Relaxed structures: Pa-3 SrN2O6(110) on Pnma NaMgF3(001)

1 cell of SrN2O6(110) on 2 of NaMgF3(001), with [001] along [010]; the film is strained by +0.2% and −1.7% in the plane and +0.8% along its normal. The learned potential PET-MAD placed the film on the substrate, for up to three pairs of terminations. DFT then relaxed up to 6 Å on each side of the interface, with the rest of the substrate held and the rest of the film rigid, and the same atoms of each slab alone.

The interface (F84Mg28N28Na28O84Sr14), relaxed in r2SCAN+rVV10:
266
Lattice="0 7.5526 0 -10.8842 0 0 0 0 51.84" pbc="T T F"
F -9.163 0.077 6.72
F -3.721 0.077 6.72
F -9.162 3.705 6.722
F -3.72 3.705 6.722
F -5.717 5.665 7.046
F -0.275 5.665 7.046
Na -8.128 5.667 7.224
Na -2.686 5.667 7.224
Na -8.111 1.891 7.491
Na -2.669 1.891 7.491
F -5.741 1.89 7.64
F -0.299 1.89 7.64
Mg -10.791 3.841 7.672
Mg -5.349 3.841 7.672
Mg -10.791 7.49 7.672
Mg -5.349 7.49 7.672
F -7.078 4.049 8.629
F -1.635 4.049 8.629
F -7.075 7.284 8.631
F -1.633 7.284 8.631
F -9.896 4.088 9.341
F -4.454 4.088 9.341
F -9.895 7.242 9.341
F -4.453 7.242 9.341
F -8.382 1.889 9.745
F -2.94 1.889 9.745
Mg -8.184 0.003 10.261
Mg -2.741 0.003 10.261
Na -10.639 1.887 10.337
Na -5.197 1.887 10.337
Mg -8.184 3.776 10.26
Mg -2.742 3.776 10.26
Na -5.766 5.665 10.263
Na -0.324 5.665 10.263
F -8.003 5.666 10.748
F -2.561 5.666 10.748
F -6.567 0.378 11.338
F -1.125 0.378 11.338
F -6.567 3.399 11.337
F -1.125 3.399 11.337
F -9.264 0.381 11.883
F -3.822 0.381 11.883
F -9.264 3.396 11.883
F -3.822 3.396 11.883
F -10.711 5.664 12.423
F -5.269 5.664 12.423
Mg -5.442 0 12.932
Mg 0 0 12.932
Na -7.867 1.888 12.858
Na -2.425 1.888 12.858
Mg -5.442 3.776 12.932
Mg 0 3.776 12.932
Na -8.459 5.664 13.006
Na -3.017 5.664 13.006
F -5.615 1.888 13.441
F -0.173 1.888 13.441
F -7.062 4.157 13.98
F -1.62 4.157 13.98
F -7.062 7.172 13.98
F -1.62 7.172 13.98
F -9.783 4.157 14.518
F -4.341 4.157 14.518
F -9.783 7.172 14.518
F -4.341 7.172 14.518
F -8.336 1.888 15.057
F -2.894 1.888 15.057
Na -5.738 5.664 15.492
Na -0.296 5.664 15.492
Mg -8.163 0 15.566
Mg -2.721 0 15.566
Na -10.588 1.888 15.64
Na -5.146 1.888 15.64
Mg -8.163 3.776 15.566
Mg -2.721 3.776 15.566
F -7.99 5.664 16.075
F -2.548 5.664 16.075
F -6.543 0.381 16.615
F -1.101 0.381 16.615
F -6.543 3.396 16.615
F -1.101 3.396 16.615
F -9.264 0.381 17.152
F -3.822 0.381 17.152
F -9.264 3.396 17.152
F -3.822 3.396 17.152
F -10.711 5.664 17.692
F -5.269 5.664 17.692
Na -7.867 1.888 18.127
Na -2.425 1.888 18.127
Mg -5.442 0 18.201
Mg 0 0 18.201
Mg -5.442 3.776 18.201
Mg 0 3.776 18.201
Na -8.459 5.664 18.275
Na -3.017 5.664 18.275
F -5.615 1.888 18.71
F -0.173 1.888 18.71
F -1.649 4.138 19.217
F -7.075 4.164 19.23
F -7.065 7.168 19.246
F -1.641 7.188 19.235
F -4.343 4.103 19.805
F -9.77 4.158 19.782
F -9.779 7.185 19.803
F -4.354 7.25 19.854
F -8.309 1.878 20.351
F -2.807 1.877 20.417
Mg -8.159 0.003 20.845
Na -5.714 5.645 20.778
Na -0.242 5.654 20.809
Na -5.139 1.877 20.874
Mg -8.157 3.772 20.852
Mg -2.706 3.775 20.853
Mg -2.671 7.55 20.89
Na -10.643 1.874 20.978
F -2.656 5.662 21.298
F -8.021 5.666 21.366
F -6.424 3.496 21.75
F -0.949 0.032 21.843
F -6.459 0.216 21.842
F -0.997 3.691 21.79
F -9.254 3.338 22.43
F -3.706 3.381 22.536
F -9.158 0.371 22.551
F -3.615 0.374 22.665
F -4.967 5.673 23.079
Mg -5.373 0.012 23.4
Mg -5.432 3.776 23.392
F -10.482 5.645 23.365
Mg -0.023 3.733 23.454
Na -2.742 5.679 23.508
Mg -10.868 0.021 23.563
F -0.467 1.858 23.598
Na -8.239 6.009 23.584
F -5.669 1.876 23.799
Na -7.967 2.007 23.772
Na -2.62 2.014 24.033
F -7.022 4.371 24.276
F -1.555 4.157 24.644
F -6.495 7.035 24.815
F -1.443 7.083 24.764
O -9.813 3.156 25.089
O -9.343 7.52 25.188
O -4.641 3.832 25.375
N -8.948 3.685 25.819
O -3.796 1.98 26.147
O -7.958 3.026 26.15
O -9.094 4.893 26.169
N -4.472 3.001 26.306
N -9.197 0.419 26.367
O -3.679 5.963 26.528
Sr -6.553 5.427 26.583
Sr -0.954 5.532 26.551
O -10.07 1.156 26.847
O -8.191 0.112 27.046
O -5.004 3.256 27.419
N -3.715 6.866 27.395
O -4.819 7.274 27.822
O -2.649 7.357 27.835
O -2.132 3.474 27.902
O -10.851 3.477 28.024
N -1.066 2.955 28.312
O -10.328 6.694 28.412
O -7.999 3.822 28.472
O -1.109 1.932 29.032
Sr -9.259 1.659 29.347
Sr -3.799 1.763 29.326
O -6.944 5.444 29.441
O -6.497 1.469 29.506
N -7.589 4.369 29.511
O -0.992 5.665 29.523
N -0.086 6.524 29.471
N -6.505 0.549 30.36
O -4.824 3.996 30.513
O -10.693 7.224 30.472
O -7.81 3.83 30.622
O -5.44 7.545 30.692
O -2.685 3.92 30.822
O -7.59 0.189 30.877
O -2.527 0.029 31.035
O -10.67 3.426 31.063
N -3.803 4.393 31.125
N -2.885 0.51 32.133
O -9.456 1.948 32.122
N -10.248 2.923 32.144
O -3.921 5.218 32.066
Sr -6.561 5.495 32.14
Sr -1.122 5.496 32.146
O -3.68 1.482 32.165
O -9.199 5.774 32.217
N -9.305 6.603 33.149
O -2.462 0.009 33.215
O -5.593 3.078 33.169
O -10.642 3.386 33.254
O -10.384 7.212 33.365
O -7.672 3.55 33.571
O -5.301 7.22 33.726
N -6.634 2.883 33.82
O -2.443 3.698 33.823
O -8.308 6.855 33.864
O -6.618 2.034 34.73
O -1.749 5.456 34.847
Sr -9.284 1.72 34.878
Sr -3.844 1.716 34.879
N -2.193 4.293 34.9
O -5.937 5.534 34.912
N -5.489 6.693 34.854
O -1.064 1.399 35.024
N -1.051 0.558 35.947
O -10.255 4.152 35.889
O -5.241 7.285 35.933
O -2.376 3.766 36.029
O -0.012 7.437 36.189
O -8.173 3.763 36.384
O -7.931 0.046 36.499
O -5.228 3.426 36.539
O -2.09 0.363 36.605
N -9.245 4.393 36.601
O -9.364 5.218 37.542
N -8.327 0.51 37.609
O -9.122 1.482 37.641
O -4.014 1.948 37.598
N -4.806 2.923 37.62
Sr -6.564 5.496 37.622
Sr -1.119 5.495 37.616
O -3.757 5.774 37.693
N -3.862 6.603 38.626
O -7.904 0.009 38.691
O -5.199 3.386 38.73
O -0.144 3.264 38.87
O -4.987 7.015 38.996
O -2.282 3.524 39.111
O -2.839 7.071 39.168
O -7.955 3.644 39.3
O -10.68 7.139 39.256
N -1.235 2.894 39.36
O -1.264 1.892 40.111
O -6.897 5.239 40.3
Sr -9.402 1.701 40.402
N -7.593 4.197 40.351
O -0.761 5.572 40.389
N -0.092 6.616 40.352
Sr -3.842 1.655 40.49
O -6.503 1.47 40.657
N -6.586 0.512 41.438
O -10.591 7.154 41.414
O -7.923 3.73 41.469
O -7.704 0.084 41.789
O -5.543 7.509 41.867
O -10.747 3.394 41.979
O -4.984 3.694 41.981
O -2.842 3.953 41.987
O -2.563 7.398 42.029
N -3.957 4.234 42.466
Sr -6.707 5.468 42.945
N -2.747 0.452 43.139
O -3.433 1.487 43.143
O -9.67 1.881 43.089
N -10.466 2.829 43.091
Sr -0.976 5.513 43.092
O -4.072 5.045 43.415
O -9.2 5.489 43.393
O -0.095 3.27 44.124
O -2.238 7.535 44.162
N -9.147 6.074 44.532
O -8.02 6.288 45.029
O -10.198 6.402 45.076
